Relaxed structures: R-3m SrSn2As2(0001) on P6/mmm YCu5(0001)

4 cells of SrSn2As2(0001) on 3 of YCu5(0001), with [11-20] along [1-100]; the film is strained by +2.3% and +2.3% in the plane and −2.3% along its normal. The learned potential PET-MAD placed the film on the substrate, for up to three pairs of terminations. DFT then relaxed up to 6 Å on each side of the interface, with the rest of the substrate held and the rest of the film rigid, and the same atoms of each slab alone.

The interface (16 As, 45 Cu, 16 Sn, 8 Sr and 9 Y atoms), relaxed in r2SCAN+rVV10:
94
Lattice="0 8.6514 0 -7.4923 -4.3257 0 0 0 40.32" pbc="T T F"
Cu -4.997 -2.882 6.742
Cu -2.497 -1.44 6.741
Cu -2.5 1.444 6.742
Cu -4.995 2.886 6.741
Cu 0 2.886 6.741
Cu -0.002 5.769 6.742
Y -4.998 0.001 6.97
Y -0.003 0.001 6.97
Y -2.501 4.327 6.97
Cu -6.242 -2.161 8.758
Cu -3.746 -2.162 8.756
Cu -2.498 0 8.756
Cu -6.244 2.163 8.756
Cu -3.745 2.164 8.758
Cu -1.249 2.163 8.756
Cu -4.995 4.326 8.756
Cu 0 4.326 8.756
Cu -1.247 6.49 8.758
Cu -4.994 -2.883 10.757
Cu -2.498 -1.441 10.757
Y -4.995 0.001 10.807
Y 0 0.001 10.807
Cu -7.491 1.443 10.757
Cu -2.496 1.443 10.757
Cu -4.995 2.884 10.757
Cu 0 2.884 10.757
Y -2.498 4.327 10.807
Cu -3.751 2.158 12.721
Cu -6.249 -2.167 12.778
Cu -3.749 -2.165 12.773
Cu -2.497 -0.009 12.754
Cu -6.255 2.158 12.758
Cu -1.245 2.156 12.753
Cu -5.007 4.326 12.754
Cu -0.006 4.322 12.772
Cu -1.254 6.483 12.76
Cu -2.527 1.445 14.701
Cu -4.982 2.862 14.704
Y -5.018 -0.028 14.804
Cu -0.04 2.9 14.768
Cu -4.972 5.748 14.765
Cu -0.019 5.767 14.765
Cu -2.494 7.207 14.767
Y 0 0.006 14.903
Y -2.493 4.351 14.918
Cu -2.566 -0.004 16.701
Cu -6.229 2.107 16.695
Cu -1.252 2.114 16.715
Cu -3.709 2.234 16.736
Cu -5.043 4.304 16.716
Cu -6.283 -2.22 16.758
Cu -1.285 6.44 16.809
Cu -3.801 -2.16 16.878
Cu -7.487 -0.044 16.887
Sn -5.021 -0.022 17.884
Sn -2.511 4.372 18.109
Sn -1.809 0.945 18.996
Sn -5.886 3.281 18.98
As -0.624 3.268 19.731
As -4.453 5.467 19.706
As -4.407 1.154 20.128
As -0.764 7.452 20.093
Sr -6.941 -3.247 21.833
Sr -3.144 3.334 21.784
Sr -3.221 -1.115 21.906
Sr -6.96 1.046 21.915
As -5.699 -1.091 23.788
As -1.953 1.072 23.788
As -5.699 3.235 23.788
As -1.953 5.398 23.788
Sn -4.451 1.066 25.107
Sn -0.705 3.229 25.107
Sn -4.451 5.392 25.107
Sn -0.705 7.555 25.107
Sn -6.946 -3.255 27.289
Sn -3.2 -1.092 27.289
Sn -6.946 1.07 27.289
Sn -3.2 3.233 27.289
As -5.697 -1.093 28.607
As -1.951 1.069 28.607
As -5.697 3.232 28.607
As -1.951 5.395 28.607
Sr -4.448 1.071 30.539
Sr -0.702 3.234 30.539
Sr -4.448 5.397 30.539
Sr -0.702 7.56 30.539
As -6.948 -3.255 32.436
As -3.202 -1.093 32.436
As -6.948 1.07 32.436
As -3.202 3.233 32.436
Sn -5.699 -1.095 33.787
Sn -1.952 1.068 33.787
Sn -5.699 3.231 33.787
Sn -1.952 5.394 33.787

The strained slab of R-3m SrSn2As2(0001) alone (16 As, 16 Sn and 8 Sr atoms), relaxed in r2SCAN+rVV10:
40
Lattice="0 8.6514 0 -7.4923 -4.3257 0 0 0 28.8" pbc="T T F"
Sn -5.722 -1.103 6.753
Sn -1.976 1.059 6.753
Sn -5.722 3.222 6.753
Sn -1.976 5.385 6.753
As -4.475 1.057 8.12
As -0.729 3.219 8.12
As -4.475 5.382 8.12
As -0.729 7.545 8.12
Sr -6.97 -3.265 10.049
Sr -3.223 -1.102 10.049
Sr -6.97 1.061 10.049
Sr -3.223 3.224 10.049
As -5.725 -1.11 11.99
As -1.979 1.053 11.99
As -5.725 3.216 11.99
As -1.979 5.379 11.99
Sn -4.477 1.047 13.309
Sn -0.731 3.21 13.309
Sn -4.477 5.373 13.309
Sn -0.731 7.536 13.309
Sn -6.972 -3.274 15.491
Sn -3.226 -1.111 15.491
Sn -6.972 1.052 15.491
Sn -3.226 3.215 15.491
As -5.723 -1.112 16.809
As -1.976 1.051 16.809
As -5.723 3.214 16.809
As -1.976 5.376 16.809
Sr -4.474 1.053 18.741
Sr -0.728 3.216 18.741
Sr -4.474 5.379 18.741
Sr -0.728 7.541 18.741
As -6.974 -3.274 20.637
As -3.228 -1.111 20.637
As -6.974 1.052 20.637
As -3.228 3.214 20.637
Sn -5.724 -1.114 21.989
Sn -1.978 1.049 21.989
Sn -5.724 3.212 21.989
Sn -1.978 5.375 21.989

The interface (16 As, 45 Cu, 16 Sn, 8 Sr and 9 Y atoms), relaxed in r2SCAN+rVV10:
94
Lattice="0 8.6514 0 -7.4923 -4.3257 0 0 0 40.96" pbc="T T F"
Cu -6.249 -2.165 6.803
Cu -3.749 -2.163 6.805
Cu -2.502 0.002 6.805
Cu -6.246 2.163 6.805
Cu -3.752 2.161 6.803
Cu -1.251 2.163 6.805
Cu -4.999 4.327 6.805
Cu -0.004 4.327 6.805
Cu -1.254 6.487 6.803
Cu -4.997 -2.882 8.749
Cu -7.491 -1.441 8.748
Cu -2.496 -1.441 8.748
Y -4.996 0 8.676
Y -0.001 0 8.676
Cu -2.499 1.444 8.749
Cu -4.994 2.885 8.748
Y -2.498 4.326 8.676
Cu -0.002 5.77 8.749
Cu -6.245 -2.163 10.734
Cu -3.747 -2.164 10.732
Cu -2.501 0 10.732
Cu -6.244 2.162 10.732
Cu -3.747 2.163 10.734
Cu -1.249 2.162 10.732
Cu -4.998 4.326 10.732
Cu -0.003 4.326 10.732
Cu -1.25 6.489 10.734
Y -4.994 0.002 12.574
Y -2.493 4.336 12.629
Cu -2.503 -1.439 12.746
Cu -7.487 1.438 12.746
Cu -2.507 1.451 12.748
Cu -4.984 2.88 12.748
Y -0.005 8.645 12.701
Cu -4.998 -2.881 12.751
Cu -7.489 -1.441 12.751
Cu -2.41 0.007 14.742
Cu -6.282 2.241 14.74
Cu -3.715 2.217 14.735
Cu -0.047 4.33 14.729
Cu -3.719 6.45 14.729
Cu -6.289 -2.24 14.755
Cu -1.239 2.15 14.763
Cu -5.011 4.328 14.763
Cu -1.232 6.519 14.765
Y -4.992 0.003 16.091
Y -2.476 4.364 16.415
Cu -4.997 -2.762 16.808
Cu -7.386 -1.384 16.807
Cu -2.605 -1.363 16.805
Cu -7.372 1.387 16.8
Cu -2.602 1.395 16.81
Cu -4.981 2.769 16.805
Y -0.008 8.633 16.826
Sn -1.305 2.265 19.012
Sn -4.864 4.31 19.011
Sn -1.317 6.34 19.001
Sn -4.975 -0.018 19.108
As -7.482 4.321 20.065
As -3.698 2.215 20.424
As -7.476 -0.005 20.473
As -3.731 6.483 20.474
Sr -6.238 -2.183 22.309
Sr -2.46 0.007 22.293
Sr -6.23 2.183 22.29
Sr -2.472 4.337 22.364
As -4.98 -0.005 24.238
As -1.234 2.158 24.238
As -4.98 4.321 24.238
As -1.234 6.483 24.238
Sn -7.478 -0.011 25.557
Sn -3.732 2.152 25.557
Sn -7.478 4.315 25.557
Sn -3.732 6.478 25.557
Sn -6.227 -2.169 27.739
Sn -2.481 -0.006 27.739
Sn -6.227 2.156 27.739
Sn -2.481 4.319 27.739
As -4.978 -0.008 29.057
As -1.231 2.155 29.057
As -4.978 4.318 29.057
As -1.231 6.481 29.057
Sr -7.475 -0.005 30.989
Sr -3.729 2.157 30.989
Sr -7.475 4.32 30.989
Sr -3.729 6.483 30.989
As -6.229 -2.17 32.885
As -2.483 -0.007 32.885
As -6.229 2.156 32.885
As -2.483 4.319 32.885
Sn -4.979 -0.009 34.237
Sn -1.233 2.154 34.237
Sn -4.979 4.317 34.237
Sn -1.233 6.479 34.237
